Relaxed structures from a DFT study of one Ar atom in organosilicate glass (SiCOH) with two methyl groups to three Si (modelled as Si27C18O45H54)

They can include metastable forms, forms that only their symmetry keeps from distorting, and reference structures, such as a clean host or a free molecule. Many lattices were held, and may come from another functional. Learned potentials proposed many of the starting structures, and made any amorphous part.

A cell of the film (18 C, 54 H, 45 O and 27 Si atoms), relaxed in r2SCAN+rVV10:
144
Lattice="12.0142 -0.9735 0.2358 -0.9962 12.2226 0.3549 0.2379 0.334 12.0871" pbc="T T T"
H 6.134 2.8 0.318
O 0.549 6.111 0.344
H 3.566 1.643 0.575
Si 2.037 5.52 0.574
H 7.811 2.529 0.825
O 4.138 8.769 0.946
Si 11.225 5.447 1.448
H 10.018 9.715 1.419
H 9.223 11.285 1.598
O 7.968 6.02 1.813
H -0.404 8.749 1.975
C 9.762 10.503 2.136
O 10.772 4.095 2.232
O 2.316 5.37 2.155
H 11.398 1.042 2.39
O 5.786 7.341 2.425
C -0.54 7.768 2.44
Si 4.648 8.489 2.442
H 10.69 10.942 2.511
H 9.676 1.364 2.584
Si 7.291 7.005 2.887
H 1.6 9.786 2.947
O 8.135 8.368 3.036
C 10.647 1.426 3.087
H 0.327 7.566 3.079
O 5.229 9.869 3.054
H 10.602 6.851 3.335
H 3.37 2.753 3.376
H 7.361 3.679 3.391
O 3.435 7.978 3.377
H 0.688 11.223 3.439
Si 11.024 3.165 3.549
Si 8.756 9.794 3.503
H 7.638 1.956 3.719
Si 2.077 4.839 3.672
C 1.498 10.547 3.726
H 2.428 11.125 3.745
O 0.557 4.292 3.795
H 5.765 0.314 3.891
H 10.617 0.768 3.962
H 4.348 4.105 3.974
O 7.522 10.768 3.957
H 1.076 2.011 4.096
C 3.377 3.603 4.066
C 7.389 2.919 4.178
O 7.269 6.201 4.281
Si 5.988 10.416 4.39
H 0.612 0.356 4.521
H 6.385 2.833 4.606
C 6.081 -0.353 4.699
O 2.229 6.095 4.704
H 2.26 0.915 4.838
C 1.211 1.22 4.831
O 10.076 3.66 4.771
O 9.688 9.54 4.811
Si 3.09 7.444 4.868
H 3.285 3.229 5.089
H 6.687 0.226 5.401
O -0.295 9.056 5.406
Si 1.171 9.76 5.362
Si 8.631 3.362 5.467
O 6.052 9.214 5.496
O 2.254 8.579 5.647
H 4.187 11.531 5.586
O 9.334 7.054 5.697
O 4.439 7.158 5.725
Si 7.942 6.24 5.754
Si 10.162 8.428 5.882
O 8.193 4.733 6.249
Si 0.631 1.704 6.505
Si 5.626 7.99 6.459
H 7.782 11.256 6.532
O 8.733 2.181 6.565
O 1.284 10.845 6.556
O 11.043 0.958 6.69
O 6.888 7 6.718
H 4.997 4.854 6.75
O 1.348 3.065 7.055
H 5.733 3.314 7.214
H 1.216 6.187 7.284
Si 9.561 1.023 7.356
O 9.956 9.032 7.36
O 0.967 0.493 7.546
H 4.007 3.59 7.493
C 4.993 4.066 7.508
C 7.731 11.618 7.564
H 2.871 5.753 7.717
O 5.176 8.511 7.92
H 6.682 11.649 7.875
Si 0.877 11.374 8.046
H 3.992 0.279 8.051
C 1.832 5.717 8.057
H 8.254 10.88 8.18
H 11.126 6.348 8.267
Si 1.231 4.01 8.384
O -0.026 10.247 8.802
O 9.673 1.42 8.93
Si 10.495 8.639 8.859
H 1.748 6.322 8.969
H 9.524 6.392 9.005
C 2.429 11.74 8.955
O 11.69 3.125 9.071
C 10.535 6.814 9.064
H 3.063 10.853 9.06
Si 5.444 4.681 9.192
O 5.359 6.298 9.334
Si 5.556 7.891 9.383
O 6.945 4.155 9.51
O 2.076 3.269 9.571
O 7.081 8.278 9.745
Si 10.449 2.482 9.891
O 9.483 9.373 9.899
H 2.212 12.14 9.947
H 10.968 6.506 10.021
O 9.436 3.693 10.254
O 4.473 4.068 10.347
O 4.562 8.581 10.454
H 7.087 11.276 10.542
H 1.489 9.097 10.612
Si 8.118 9.065 10.724
Si 3.071 3.43 10.842
Si 7.952 4.066 10.775
H 4.057 1.185 11.105
H 11.648 0.77 11.185
C 11.024 1.638 11.423
O 7.999 5.568 11.397
C 7.396 10.625 11.367
C 2.028 9.385 11.519
H 2.222 10.46 11.472
C 3.364 1.812 11.673
H 7.326 1.844 11.65
Si 3.596 8.461 11.749
H 2.429 1.258 11.81
O 2.388 4.426 11.934
H 10.169 1.294 12.015
H 11.608 2.327 12.043
C 7.372 2.864 12.049
O 3.348 6.879 12.029
O 8.517 8.081 11.963
H 6.522 10.427 11.997
H 8.135 11.173 11.959
O 10.348 6.197 12.431
Si 8.773 6.549 12.395
H 1.369 9.204 12.373

A cell of the film (18 C, 54 H, 45 O and 27 Si atoms), relaxed in r2SCAN+rVV10:
144
Lattice="12.579 0.0609 0.2249 0.062 11.8359 0.0011 0.2299 -0.0009 12.4264" pbc="T T T"
O 0.956 9.622 0.162
H 7.409 8.239 0.287
O 8.182 11.249 0.294
O 12.032 0.077 0.379
H 2.938 4.285 0.421
C 6.54 8.899 0.383
Si 2.515 9.213 0.352
Si 4.362 11.768 0.485
H 9.05 5.943 0.69
O 3.353 10.542 0.748
O 3.658 1.308 1.045
Si 2.199 2.019 1.001
H 5.79 8.389 0.996
C 10.831 9.457 1.097
Si 12.337 10.493 1.118
C 2.37 3.826 1.234
H 6.031 6.14 1.153
Si 7.028 10.494 1.163
H 11.621 2.972 1.251
H 1.385 4.304 1.285
H 5.566 4.44 1.342
H 10.682 6.238 1.313
O 5.75 11.504 1.263
H 2.237 7.016 1.443
H 9.959 10.025 1.422
H 9.924 4.656 1.534
C 9.734 5.732 1.52
H 4.402 5.723 1.701
C 2.671 7.985 1.715
H 10.95 8.587 1.749
C 5.455 5.443 1.77
H 3.71 7.824 2.013
O 1.238 1.415 2.151
H 2.89 4.024 2.175
O 0.221 10.814 2.423
H 9.041 1.897 2.485
H 2.136 8.357 2.597
O 7.618 10.257 2.659
O 8.524 7.8 3.045
Si 0.448 0.406 3.123
Si 9.004 6.252 3.124
O 7.713 5.307 3.461
Si 6.082 5.432 3.495
C 8.859 1.725 3.553
H 8.454 0.713 3.651
O 11.639 1.183 3.755
Si 8.212 9.232 3.769
H 10.522 10.086 3.813
H 8.096 2.441 3.877
H 2.863 5.407 3.892
H 1.106 5.372 4.16
O 5.467 4.167 4.306
O 10.087 6.077 4.339
O 5.688 6.793 4.318
O 1.369 0.139 4.428
Si 10.421 1.967 4.481
C 9.738 9.887 4.55
O 10.803 3.558 4.552
C 2.08 5.416 4.656
O 7.057 8.975 4.903
H 9.559 10.804 5.118
H 5.032 1.293 5.153
O 1.976 2.587 5.177
H 2.153 6.377 5.178
H 10.119 9.13 5.244
Si 10.356 4.875 5.392
Si 6.399 7.63 5.516
H 6.711 1.661 5.581
Si 1.608 1.102 5.703
Si 5.325 3.628 5.847
C 5.667 1.829 5.865
Si 2.297 4.043 5.859
O 10.322 1.447 6.032
O 9.014 4.548 6.246
O 7.574 6.736 6.189
O 3.832 4.001 6.41
O 11.557 5.298 6.402
H 7.381 11.054 6.433
O 2.791 0.538 6.639
O 0.261 1.105 6.579
O 5.31 7.975 6.648
O 6.404 4.421 6.779
H 5.518 1.39 6.853
H 12.639 7.932 6.934
H 11.614 9.372 6.897
Si 7.753 5.304 6.957
O 1.253 4.219 7.11
O 4.08 10.176 7.243
H 8.419 0.271 7.342
Si 11.362 1.576 7.269
H 8.768 10.364 7.29
C 7.989 11.132 7.34
C 12.055 8.617 7.558
Si 12.249 4.508 7.666
Si 2.93 11.193 7.741
O 11.441 3.094 7.82
O 1.518 10.428 7.809
Si 4.866 8.914 7.878
H 11.237 8.048 8.01
O 10.857 0.555 8.411
Si 0.498 9.43 8.584
C 8.074 5.592 8.743
O 6.142 9.458 8.715
H 4.157 2.882 8.823
Si 6.943 10.883 8.818
O 5.821 0.284 8.939
H 8.877 6.324 8.875
O 3.902 8.073 8.853
H 7.178 5.994 9.229
O 3.291 11.783 9.204
H 8.36 4.669 9.258
C 12.083 5.406 9.255
H 12.591 6.372 9.259
H 2.493 5.457 9.456
H 11.03 5.559 9.509
O 1.351 8.405 9.515
Si 4.531 0.694 9.848
C 4.288 2.513 9.847
O 12.101 10.393 9.753
Si 11.427 11.855 9.856
H 12.53 4.791 10.044
Si 2.795 7.836 10.017
H 7.944 2.088 10.066
O 7.808 10.824 10.193
H 5.138 3.043 10.288
O 12.435 1.108 10.421
H 3.383 2.771 10.407
C 2.701 6.032 10.363
H 3.663 5.689 10.76
O 10.172 11.76 10.854
C 7.927 1.724 11.099
H 1.927 5.801 11.102
Si 8.595 11.82 11.211
O 4.806 0.083 11.327
O 3.271 8.643 11.349
H 6.901 1.8 11.47
H 8.546 2.393 11.706
H 6.349 9.053 11.809
Si 12.7 1.41 12
O 1.71 1.661 11.994
H 11.905 3.758 12.087
H 10.618 2.603 12.463
H 10.87 9.105 12.503
C 11.681 2.82 12.604

A cell of the film with one added Ar (1 Ar, 18 C, 54 H, 45 O and 27 Si atoms), relaxed in r2SCAN+rVV10:
145
Lattice="12.579 0.0609 0.2249 0.062 11.8359 0.0011 0.2299 -0.0009 12.4264" pbc="T T T"
O 0.979 9.662 0.145
H 7.356 8.214 0.322
Si 2.529 9.222 0.339
O 8.197 11.207 0.293
O 12.019 0.091 0.39
H 2.947 4.272 0.41
C 6.502 8.893 0.417
Si 4.379 11.774 0.488
H 9.059 5.923 0.687
O 3.392 10.531 0.747
Si 2.203 2.011 1.007
H 5.75 8.409 1.049
O 3.662 1.301 1.063
H 6.019 6.146 1.145
C 10.86 9.44 1.084
Si 12.347 10.503 1.112
H 11.637 2.991 1.236
C 2.375 3.821 1.224
Si 7.03 10.487 1.173
H 1.391 4.301 1.267
H 5.559 4.446 1.342
H 10.689 6.217 1.315
O 5.777 11.529 1.257
H 2.233 7.007 1.384
H 9.976 9.991 1.409
H 9.925 4.638 1.542
C 9.739 5.715 1.521
H 4.392 5.726 1.696
C 2.653 7.973 1.687
H 10.994 8.57 1.733
C 5.446 5.45 1.765
H 3.685 7.812 2.011
O 1.237 1.42 2.16
H 2.893 4.026 2.165
O 0.225 10.817 2.421
H 8.998 1.89 2.509
H 2.092 8.325 2.56
O 7.619 10.255 2.67
O 8.534 7.799 3.028
Si 0.435 0.412 3.123
Si 9.003 6.247 3.117
O 7.706 5.31 3.453
Si 6.076 5.443 3.49
C 8.835 1.722 3.581
H 8.431 0.711 3.69
O 11.618 1.187 3.736
Si 8.234 9.226 3.767
H 10.536 10.106 3.784
H 8.078 2.439 3.914
H 2.833 5.412 3.88
Ar 4.205 10.254 3.994
H 1.078 5.377 4.162
O 5.454 4.183 4.303
O 10.074 6.074 4.343
O 5.693 6.809 4.311
O 1.335 0.146 4.44
Si 10.411 1.966 4.485
C 9.768 9.881 4.529
O 10.793 3.556 4.556
C 2.056 5.423 4.65
O 7.103 8.961 4.92
H 4.982 1.3 5.125
H 9.588 10.783 5.121
O 1.962 2.594 5.173
H 2.132 6.384 5.17
H 10.171 9.114 5.201
Si 10.341 4.872 5.397
H 6.667 1.645 5.546
Si 6.405 7.631 5.519
Si 1.597 1.111 5.708
C 5.627 1.824 5.837
Si 5.305 3.626 5.837
Si 2.279 4.051 5.854
O 10.331 1.44 6.035
O 8.999 4.537 6.247
O 7.553 6.717 6.21
O 3.814 4.011 6.402
O 11.537 5.303 6.408
H 7.38 11.062 6.427
O 2.792 0.544 6.628
O 0.266 1.12 6.607
O 5.305 8.003 6.632
H 5.478 1.379 6.823
O 6.39 4.396 6.779
H 12.672 7.956 6.913
H 11.638 9.389 6.881
Si 7.735 5.281 6.966
O 1.237 4.224 7.107
H 8.421 0.279 7.334
Si 11.359 1.581 7.281
O 4.085 10.197 7.268
H 8.771 10.372 7.276
C 7.992 11.138 7.332
C 12.079 8.631 7.538
Si 12.234 4.514 7.67
O 11.424 3.101 7.827
O 1.525 10.453 7.829
Si 2.935 11.219 7.751
Si 4.872 8.925 7.878
H 11.261 8.052 7.978
O 10.854 0.558 8.42
Si 0.506 9.437 8.581
O 6.152 9.461 8.713
H 4.19 2.918 8.843
C 8.046 5.545 8.758
O 3.911 8.07 8.844
Si 6.953 10.887 8.815
O 5.835 0.291 8.944
H 8.843 6.28 8.909
H 7.143 5.93 9.245
O 3.298 11.834 9.202
H 8.334 4.614 9.257
C 12.076 5.412 9.259
H 12.588 6.377 9.259
H 2.485 5.459 9.462
H 11.024 5.57 9.516
O 1.359 8.407 9.506
O 12.095 10.384 9.75
Si 4.55 0.719 9.852
C 4.334 2.542 9.863
Si 11.431 11.851 9.86
H 12.524 4.796 10.046
Si 2.803 7.84 10.008
H 7.941 2.081 10.101
O 7.824 10.82 10.185
H 5.199 3.058 10.293
O 12.447 1.098 10.421
H 3.442 2.808 10.439
C 2.705 6.039 10.364
H 3.668 5.692 10.755
O 10.182 11.757 10.864
C 7.933 1.707 11.132
H 1.935 5.818 11.111
Si 8.605 11.803 11.219
O 4.812 0.1 11.33
O 3.282 8.655 11.333
H 6.91 1.78 11.512
H 8.559 2.37 11.738
H 6.301 9.04 11.847
Si 12.71 1.41 11.998
O 1.724 1.64 11.999
H 11.959 3.773 12.073
H 10.645 2.644 12.432
H 10.908 9.088 12.489
C 11.71 2.84 12.588

A cell of the film with one added Ar (1 Ar, 18 C, 54 H, 45 O and 27 Si atoms), relaxed in r2SCAN+rVV10:
145
Lattice="12.579 0.0609 0.2249 0.062 11.8359 0.0011 0.2299 -0.0009 12.4264" pbc="T T T"
O 0.978 9.685 0.147
O 8.212 11.207 0.318
O 11.989 0.093 0.436
H 2.929 4.262 0.371
H 7.366 8.201 0.378
C 6.52 8.896 0.421
Si 2.522 9.231 0.354
Si 4.39 11.778 0.496
H 8.982 5.936 0.659
O 3.403 10.533 0.746
Si 2.21 2.006 1.021
H 5.725 8.428 1.01
O 3.672 1.303 1.074
H 6.013 6.198 1.149
H 11.649 3.017 1.23
C 2.377 3.82 1.205
H 10.619 6.268 1.244
C 10.885 9.427 1.178
Si 7.038 10.487 1.19
Si 12.357 10.507 1.152
H 1.393 4.298 1.265
H 5.546 4.497 1.314
O 5.783 11.527 1.27
H 9.902 4.667 1.481
C 9.689 5.74 1.473
H 2.205 7.043 1.46
H 9.993 9.98 1.476
H 4.381 5.775 1.683
C 2.638 8.012 1.73
C 5.433 5.495 1.754
H 11.033 8.591 1.869
H 2.917 4.038 2.13
H 3.671 7.85 2.052
O 1.261 1.432 2.196
O 0.279 10.814 2.446
H 9.045 1.869 2.495
H 2.088 8.397 2.596
O 7.615 10.256 2.692
O 8.519 7.801 3.037
Si 8.984 6.247 3.093
Si 0.473 0.408 3.155
O 7.69 5.311 3.439
Si 6.06 5.448 3.48
C 8.868 1.705 3.564
H 8.469 0.692 3.672
O 11.647 1.159 3.771
H 2.815 5.396 3.843
Si 8.22 9.221 3.787
H 10.53 10.092 3.835
H 8.104 2.419 3.886
H 1.061 5.359 4.129
O 5.431 4.17 4.259
O 10.078 6.056 4.296
O 5.683 6.792 4.339
O 1.376 0.138 4.471
Si 10.433 1.958 4.486
O 10.825 3.547 4.532
C 2.041 5.416 4.614
C 9.749 9.873 4.567
O 7.083 8.952 4.934
H 4.938 1.283 5.095
H 2.114 6.386 5.118
O 1.939 2.598 5.188
H 9.561 10.778 5.151
H 10.136 9.108 5.25
Si 10.345 4.862 5.357
H 6.632 1.633 5.476
Si 6.404 7.616 5.542
Si 1.6 1.116 5.738
C 5.598 1.81 5.79
Si 5.285 3.614 5.794
Si 2.267 4.064 5.84
O 10.329 1.459 6.043
O 8.992 4.508 6.18
O 7.56 6.703 6.224
O 3.807 4.02 6.375
O 11.519 5.313 6.387
H 7.403 11.061 6.45
O 0.257 1.108 6.62
O 2.794 0.578 6.676
O 6.384 4.373 6.725
O 5.316 7.989 6.665
H 5.471 1.369 6.782
H 11.7 9.376 6.823
Si 7.738 5.238 6.928
H 12.741 7.95 6.886
O 1.233 4.267 7.094
O 4.097 10.208 7.242
Si 11.356 1.597 7.289
H 8.793 10.399 7.326
H 8.422 0.303 7.353
C 8.004 11.158 7.36
C 12.121 8.618 7.493
Si 12.228 4.542 7.653
O 11.436 3.121 7.822
O 1.538 10.444 7.819
Si 2.945 11.215 7.759
H 11.292 8.032 7.9
Si 4.874 8.942 7.885
O 10.838 0.596 8.441
Si 0.509 9.433 8.562
C 8.077 5.416 8.722
O 6.147 9.489 8.724
H 4.145 2.905 8.837
Si 6.944 10.916 8.831
O 5.825 0.321 8.939
H 8.953 6.049 8.881
O 3.9 8.111 8.857
H 8.273 4.442 9.183
C 12.065 5.444 9.24
H 7.23 5.88 9.238
H 12.557 6.419 9.239
O 3.306 11.789 9.228
H 2.477 5.477 9.423
H 11.014 5.579 9.509
O 1.346 8.416 9.517
O 12.076 10.38 9.705
Si 4.54 0.719 9.862
C 4.282 2.536 9.86
Si 11.423 11.846 9.86
H 12.532 4.837 10.023
Si 2.792 7.848 10.014
H 7.965 2.103 10.148
O 7.788 10.861 10.217
H 5.131 3.071 10.299
C 2.702 6.04 10.335
O 12.452 1.062 10.449
H 3.378 2.787 10.424
Ar 9.592 8.198 10.419
H 3.667 5.688 10.714
O 10.178 11.734 10.867
H 1.937 5.804 11.082
C 7.956 1.727 11.177
Si 8.607 11.815 11.247
O 4.831 0.116 11.34
O 3.266 8.635 11.357
H 6.933 1.802 11.557
H 8.583 2.385 11.786
H 6.38 9.046 11.827
Si 12.704 1.392 12.024
O 1.72 1.604 12.027
H 11.984 3.763 12.05
H 10.654 2.661 12.431
C 11.722 2.845 12.585
H 10.94 9.022 12.604

A cell of the film with one added Ar (1 Ar, 18 C, 54 H, 45 O and 27 Si atoms), relaxed in r2SCAN+rVV10:
145
Lattice="12.579 0.0609 0.2249 0.062 11.8359 0.0011 0.2299 -0.0009 12.4264" pbc="T T T"
C 11.257 2.195 0.238
H 7.554 8.348 0.155
O 8.126 11.336 0.269
H 10.337 1.635 0.433
H 2.98 4.239 0.399
C 6.627 8.892 0.367
Si 2.573 9.055 0.361
H 4.164 7.211 0.536
Si 4.275 11.696 0.507
H 9.169 5.837 0.843
O 1.027 9.134 0.85
O 3.297 10.446 0.782
Si 2.126 2 0.946
O 3.547 1.223 1.074
H 1.364 4.303 1.131
C 3.34 7.582 1.147
H 6.03 8.289 1.057
C 10.807 9.434 1.115
Si 7.011 10.521 1.139
H 11.587 2.632 1.185
C 2.339 3.804 1.171
H 6.109 5.911 1.184
H 2.596 6.782 1.229
H 9.982 10.139 1.239
Si 12.418 10.282 1.275
O 5.683 11.459 1.26
H 5.872 4.185 1.52
H 10.753 6.286 1.496
H 4.524 5.315 1.699
C 9.834 5.732 1.707
H 10.094 4.673 1.809
C 5.597 5.198 1.838
H 10.702 8.639 1.857
O 1.088 1.445 2.056
H 2.781 4.008 2.151
H 3.722 7.784 2.152
H 8.879 2.164 2.58
O 7.618 10.311 2.629
O 12.564 10.995 2.742
Si 0.303 0.542 3.129
O 8.481 7.841 3.066
Si 9.017 6.319 3.248
H 8.426 0.819 3.629
C 8.746 1.865 3.626
O 7.758 5.34 3.609
Si 6.124 5.396 3.581
O 11.542 1.399 3.774
Si 8.15 9.284 3.765
H 10.46 10.101 3.874
H 7.941 2.48 4.04
H 2.83 5.436 3.974
O 5.649 6.8 4.287
Ar 2.77 9.287 4.343
O 1.261 0.318 4.411
H 1.106 5.615 4.378
Si 10.314 2.132 4.538
O 5.508 4.179 4.46
O 10.05 6.26 4.518
O 10.661 3.724 4.647
C 9.647 9.946 4.589
C 2.115 5.54 4.796
O 6.941 9.037 4.846
H 9.458 10.891 5.104
O 1.836 2.731 5.279
H 2.348 6.482 5.303
H 9.988 9.219 5.333
H 5.106 1.336 5.371
Si 10.299 5.028 5.543
Si 6.296 7.697 5.482
Si 1.503 1.215 5.731
H 6.763 1.751 5.848
Si 5.321 3.69 6.011
Si 2.262 4.147 5.986
O 10.245 1.576 6.075
C 5.705 1.904 6.09
O 7.466 6.858 6.228
H 11.964 9.413 6.329
O 8.98 4.738 6.446
H 0.361 7.901 6.352
H 7.31 11.077 6.44
O 3.8 4.027 6.518
O 11.549 5.39 6.512
O 2.728 0.637 6.601
O 0.171 1.119 6.632
O 5.164 8.055 6.571
O 6.356 4.545 6.94
H 5.535 1.481 7.081
Si 7.675 5.482 7.086
C 12.248 8.654 7.066
O 4.102 10.326 7.228
Si 11.285 1.661 7.316
O 1.241 4.351 7.254
H 11.352 8.086 7.335
H 8.7 10.352 7.264
C 7.931 11.128 7.34
H 8.375 0.26 7.359
Si 2.912 11.306 7.713
Si 12.223 4.595 7.78
Si 4.787 8.991 7.83
O 1.535 10.489 7.777
O 11.436 3.166 7.879
Si 0.439 9.413 8.289
O 10.708 0.669 8.448
O 6.091 9.434 8.688
O 3.767 8.191 8.779
Si 6.905 10.851 8.827
C 7.938 5.881 8.861
O 5.806 0.26 9.014
H 4.33 2.962 8.957
H 8.733 6.625 8.982
O 3.19 0.084 9.166
H 7.024 6.304 9.291
O 1.167 8.33 9.261
H 8.206 4.99 9.438
C 11.964 5.463 9.373
H 12.415 6.457 9.395
O 11.893 10.273 9.376
H 2.456 5.522 9.497
H 10.892 5.557 9.572
H 8.109 1.984 9.844
Si 11.366 11.747 9.753
Si 4.509 0.709 9.893
Si 2.614 7.937 9.897
C 4.361 2.539 9.968
H 12.404 4.873 10.185
O 7.802 10.748 10.183
O 12.489 0.854 10.344
C 2.641 6.159 10.368
H 3.422 2.81 10.46
H 5.189 3.012 10.505
H 3.622 5.889 10.774
C 8.065 1.697 10.9
O 10.205 11.588 10.861
H 1.885 5.93 11.126
O 2.893 8.912 11.167
Si 8.617 11.772 11.153
H 7.044 1.866 11.257
O 4.761 11.853 11.349
H 8.729 2.362 11.462
Si 12.776 1.083 11.933
O 1.684 1.673 11.909
H 6.309 9.002 11.851
H 11.246 3.012 11.975
H 10.95 8.989 12.543
O 12.827 11.439 12.586

A cell of the film with one added Ar (1 Ar, 18 C, 54 H, 45 O and 27 Si atoms), relaxed in r2SCAN+rVV10:
145
Lattice="12.579 0.0609 0.2249 0.062 11.8359 0.0011 0.2299 -0.0009 12.4264" pbc="T T T"
C 6.652 8.894 0.206
H 10.332 2.088 0.315
C 11.341 2.513 0.314
O 8.077 11.366 0.274
Si 2.564 9.159 0.441
Si 4.292 11.787 0.418
H 2.93 4.347 0.488
O 0.942 9.254 0.457
O 3.144 10.671 0.576
H 5.922 8.284 0.745
H 9.114 5.846 0.752
O 3.656 1.352 0.996
Si 2.195 2.065 0.98
C 10.75 9.548 1.014
Si 12.377 10.375 1.127
Si 6.975 10.477 1.09
H 6.084 6.14 1.179
O 5.616 11.369 1.237
C 2.375 3.86 1.295
H 5.617 4.439 1.341
H 9.943 10.24 1.266
H 11.611 2.738 1.35
H 1.395 4.34 1.381
H 10.71 6.238 1.416
C 9.78 5.693 1.608
H 10.02 4.627 1.665
H 4.438 5.717 1.666
H 10.69 8.68 1.674
C 5.486 5.439 1.77
H 2.648 7.162 1.873
C 3.105 8.158 1.886
H 4.188 8.04 1.96
O 1.23 1.397 2.095
H 2.916 4.017 2.232
O 0.12 10.855 2.417
H 8.995 2.008 2.506
O 7.542 10.208 2.588
H 2.769 8.659 2.8
O 8.493 7.782 3.037
Si 0.411 0.439 3.094
Si 8.986 6.24 3.173
O 7.696 5.292 3.507
Si 6.064 5.417 3.513
H 8.467 0.729 3.6
C 8.835 1.759 3.562
O 11.63 1.27 3.73
Si 8.15 9.224 3.728
H 10.423 10.168 3.744
H 8.052 2.425 3.937
H 2.883 5.391 3.94
Ar 12.57 7.987 3.894
H 1.12 5.324 4.156
O 5.426 4.146 4.298
O 5.651 6.766 4.346
O 1.323 0.152 4.402
O 10.032 6.109 4.424
Si 10.399 2.003 4.487
C 9.655 9.945 4.49
O 10.755 3.594 4.595
C 2.077 5.393 4.679
O 7.007 8.962 4.876
H 9.438 10.861 5.045
H 5.029 1.276 5.135
O 1.91 2.584 5.201
H 2.115 6.358 5.195
H 10.074 9.22 5.197
Si 10.328 4.902 5.46
Si 6.364 7.626 5.527
H 6.705 1.644 5.574
Si 1.564 1.085 5.699
Si 5.305 3.605 5.842
C 5.659 1.81 5.853
Si 2.275 4.026 5.888
O 10.311 1.438 6.023
O 7.545 6.745 6.207
O 9.006 4.573 6.343
O 3.813 3.955 6.423
O 11.555 5.315 6.441
H 7.361 11.024 6.393
O 2.769 0.518 6.604
O 0.232 1.049 6.6
O 5.288 7.979 6.672
H 5.506 1.364 6.837
O 6.38 4.415 6.761
H 11.698 9.285 6.863
Si 7.707 5.319 6.992
H 12.715 7.849 7.021
O 1.247 4.226 7.148
H 8.764 10.361 7.246
H 8.407 0.267 7.263
Si 11.337 1.562 7.274
O 4.086 10.19 7.255
C 7.982 11.126 7.288
C 12.109 8.567 7.583
Si 12.239 4.502 7.696
Si 2.929 11.206 7.738
O 11.436 3.083 7.806
O 1.529 10.428 7.838
Si 4.865 8.931 7.903
H 11.271 8.023 8.029
O 10.798 0.569 8.428
Si 0.505 9.433 8.609
O 6.155 9.479 8.718
H 4.171 2.93 8.784
C 7.938 5.614 8.792
Si 6.957 10.907 8.784
O 5.837 0.31 8.896
O 3.905 8.123 8.908
H 8.756 6.318 8.971
H 7.028 6.048 9.222
O 3.301 11.84 9.18
H 8.158 4.684 9.326
C 12.041 5.371 9.298
H 12.555 6.333 9.334
H 2.454 5.478 9.367
H 10.98 5.531 9.515
O 1.354 8.448 9.587
O 12.07 10.401 9.73
Si 4.556 0.742 9.807
C 4.331 2.563 9.804
H 8.011 2.105 9.937
Si 11.411 11.868 9.86
H 12.453 4.739 10.092
Si 2.788 7.827 10.054
O 7.843 10.874 10.147
H 5.199 3.086 10.217
C 2.682 6.008 10.298
O 12.432 1.13 10.387
H 3.445 2.829 10.39
H 3.646 5.637 10.662
O 10.19 11.772 10.909
C 7.983 1.796 10.988
H 1.918 5.747 11.037
Si 8.53 0.044 11.182
O 4.843 0.135 11.286
H 6.96 1.926 11.354
O 3.263 8.537 11.44
H 8.629 2.473 11.556
H 6.501 9.068 11.621
Si 12.757 1.322 11.975
O 1.71 1.793 11.952
H 11.54 3.454 12.182
H 10.819 9.212 12.409
H 7.81 8.316 12.55
O 12.668 11.679 12.606
